Relaxed structures: I41/amd BaCu2O2(001) on P4mm BaTiO3(100)

1 cell of BaCu2O2(001) on 2 of BaTiO3(100), with [010] along [011]; the film is strained by +0.3% and −1.2% in the plane and +0.6% along its normal. The learned potential PET-MAD placed the film on the substrate, for up to three pairs of terminations. DFT then relaxed up to 6 Å on each side of the interface, with the rest of the substrate held and the rest of the film rigid, and the same atoms of each slab alone.

The interface (18 Ba, 16 Cu, 46 O and 10 Ti atoms), relaxed in r2SCAN+rVV10:
90
Lattice="3.9762 4.0379 0 -3.9762 4.0379 0 0 0 51.2" pbc="T T F"
Ba 0.01 0.02 6.836
Ba 0.01 4.058 6.836
O -1.995 6.006 6.791
O 1.981 6.006 6.791
O -0.008 1.98 8.701
Ti -1.972 2.074 8.684
Ti 2.004 2.074 8.684
O -1.99 3.969 8.694
O 1.986 3.969 8.694
O -0.008 6.018 8.701
Ba 0.004 0.014 10.741
Ba 0.004 4.052 10.741
O -1.99 6.01 10.731
O 1.986 6.01 10.731
O 0 1.974 12.701
Ti -1.988 2.087 12.701
Ti 1.988 2.087 12.701
O -1.988 3.953 12.701
O 1.988 3.953 12.701
O 0 6.012 12.701
Ba 0 0.013 14.69
Ba 0 4.051 14.69
O -1.988 6.012 14.69
O 1.988 6.012 14.69
O 0 1.974 16.677
Ti -1.988 2.087 16.677
Ti 1.988 2.087 16.677
O -1.988 3.953 16.677
O 1.988 3.953 16.677
O 0 6.012 16.677
Ba 0 0.013 18.666
Ba 0 4.051 18.666
O -1.988 6.012 18.666
O 1.988 6.012 18.666
Ti 1.934 2.09 20.632
O 0.046 1.971 20.656
Ti -2.05 2.09 20.681
O 2.004 3.942 20.656
O -1.976 3.955 20.656
O 0.028 6.006 20.661
Ba 3.965 4.032 22.632
O 2.009 6.029 22.619
Ba -0.035 4.006 22.652
O -1.975 6.034 22.665
O 2.016 4.048 24.626
Ti -2.023 5.991 24.595
O 0.023 6.114 24.611
O 0.07 2.032 24.661
O -1.94 4.122 24.671
Ti 1.855 5.88 24.689
Cu -0.514 3.491 26.08
O -1.924 2.067 26.539
Ba -3.952 4.036 26.554
O -1.938 6.087 26.743
Cu 1.063 3.079 27.897
Cu -0.92 5.09 27.892
O 0.115 4.129 29.042
Ba -1.897 2.083 29.111
O -3.892 4.093 29.25
Cu -2.899 5.101 30.396
Cu -0.91 7.12 30.393
O -1.903 6.11 31.546
Ba 0.085 4.093 31.646
O -1.902 2.074 31.747
Cu -0.908 1.065 32.908
Cu -2.896 3.083 32.907
O -3.89 4.093 34.067
Ba -1.904 6.112 34.168
O 0.083 4.094 34.267
Cu -0.91 3.083 35.428
Cu 1.078 5.103 35.428
O -1.903 2.072 36.589
Ba -3.891 4.093 36.689
O -1.902 6.112 36.79
Cu 1.08 3.083 37.95
Cu -0.908 5.103 37.951
O 0.086 4.093 39.11
Ba -1.904 2.075 39.211
O -3.893 4.094 39.311
Cu -2.916 5.087 40.531
Cu -0.898 7.137 40.519
O -1.832 2.145 41.715
O -1.9 6.115 41.685
Ba 0.085 4.101 41.762
Cu -0.824 1.047 42.779
Cu -2.913 3.155 42.794
O -3.861 4.124 43.993
Cu 1.368 5.383 44.346
O 0.098 4.101 44.371
Ba -1.961 6.06 44.418

The strained slab of I41/amd BaCu2O2(001) alone (8 Ba, 16 Cu and 16 O atoms), relaxed in r2SCAN+rVV10:
40
Lattice="3.9762 4.0379 0 -3.9762 4.0379 0 0 0 32" pbc="T T F"
O -1.994 2.212 7.039
Ba -3.919 3.999 7.031
Cu -0.576 3.292 7.08
O -1.866 6.126 7.439
Cu 1.175 3.047 8.647
Cu -0.909 5.137 8.617
Ba -1.903 2.058 9.684
O 0.157 4.126 9.71
O -3.89 4.084 9.757
Cu -2.888 5.104 10.922
Cu -0.921 7.101 10.919
O -1.905 6.102 12.123
Ba 0.083 4.085 12.222
O -1.905 2.065 12.324
Cu -0.91 1.057 13.484
Cu -2.898 3.075 13.483
O -3.892 4.085 14.643
Ba -1.906 6.104 14.745
O 0.081 4.086 14.844
Cu -0.912 3.074 16.005
Cu 1.076 5.094 16.005
O -1.905 2.064 17.166
Ba -3.893 4.085 17.266
O -1.905 6.103 17.367
Cu 1.078 3.075 18.527
Cu -0.91 5.095 18.528
O 0.084 4.085 19.687
Ba -1.906 2.067 19.788
O -3.896 4.086 19.887
Cu -2.919 5.079 21.108
Cu -0.9 7.129 21.096
O -1.834 2.137 22.292
Ba 0.083 4.093 22.338
O -1.902 6.107 22.262
Cu -0.826 1.039 23.356
Cu -2.916 3.147 23.371
O -3.864 4.116 24.57
O 0.096 4.093 24.948
Cu 1.366 5.375 24.923
Ba -1.963 6.052 24.995

The interface (18 Ba, 16 Cu, 46 O and 10 Ti atoms), relaxed in r2SCAN+rVV10:
90
Lattice="3.9762 4.0379 0 -3.9762 4.0379 0 0 0 51.84" pbc="T T F"
O 0.096 1.929 6.774
O -1.941 3.887 6.796
O 2.035 3.887 6.796
O 0.096 5.967 6.774
Ti -2.064 2.096 6.907
Ti 1.912 2.096 6.907
Ba -0.019 4.047 8.707
Ba 3.957 4.047 8.707
O -1.966 6.004 8.787
O 2.011 6.004 8.787
O 0.048 1.962 10.774
Ti -2.057 2.101 10.792
Ti 1.919 2.101 10.792
O -1.969 3.935 10.777
O 2.007 3.935 10.777
O 0.048 6 10.774
Ba 0 0.013 12.76
Ba 0 4.051 12.76
O -1.988 6.012 12.76
O 1.988 6.012 12.76
O 0 1.974 14.748
Ti -1.988 2.087 14.748
Ti 1.988 2.087 14.748
O -1.988 3.953 14.748
O 1.988 3.953 14.748
O 0 6.012 14.748
Ba 0 0.013 16.736
Ba 0 4.051 16.736
O -1.988 6.012 16.736
O 1.988 6.012 16.736
O 0 1.974 18.724
Ti -1.988 2.087 18.724
Ti 1.988 2.087 18.724
O -1.988 3.953 18.724
O 1.988 3.953 18.724
O 0 6.012 18.724
Ba 3.965 4.046 20.697
Ba -0.007 4.051 20.696
O -1.987 6.008 20.715
O 2.002 6.015 20.693
O 0.029 1.968 22.719
Ti -2.032 2.089 22.729
Ti 1.93 2.069 22.703
O -1.98 3.967 22.72
O 1.981 3.95 22.693
O 0.029 6.006 22.697
Ba 3.903 3.979 24.618
Ba 0.017 4.067 24.637
O 2.003 6.015 24.643
O -1.934 6.063 24.687
Cu -2.389 5.637 26.476
O 0.374 0.398 27.221
Ba -1.807 2.2 27.302
O 0.225 4.253 27.337
Cu 1.24 3.248 28.48
Cu -0.763 5.281 28.486
O -1.703 6.331 29.649
Ba -3.719 4.286 29.761
O -1.729 2.269 29.903
Cu -0.737 3.277 31.052
Cu 1.258 5.303 31.057
O 0.259 4.288 32.194
Ba -1.729 6.309 32.294
O -3.716 4.289 32.395
Cu -0.734 1.262 33.555
Cu -2.722 3.281 33.556
O -1.728 2.271 34.715
Ba 0.258 4.29 34.816
O -1.731 6.31 34.916
Cu -2.724 5.298 36.077
Cu -0.736 7.318 36.076
O -3.717 4.288 37.238
Ba -1.729 2.271 37.338
O 0.26 4.289 37.439
Cu 1.254 3.281 38.6
Cu -0.734 5.299 38.599
O -1.728 6.309 39.758
Ba -3.718 4.29 39.86
O -1.731 2.272 39.959
Cu -0.754 3.265 41.179
Cu 1.265 5.315 41.167
O 0.262 4.293 42.334
O -3.646 4.361 42.364
Ba -1.729 6.317 42.41
Cu -0.751 1.333 43.442
Cu -2.638 3.263 43.428
O -1.699 2.302 44.641
O -1.716 6.317 45.019
Cu -0.446 7.599 44.994
Ba 0.201 4.238 45.066
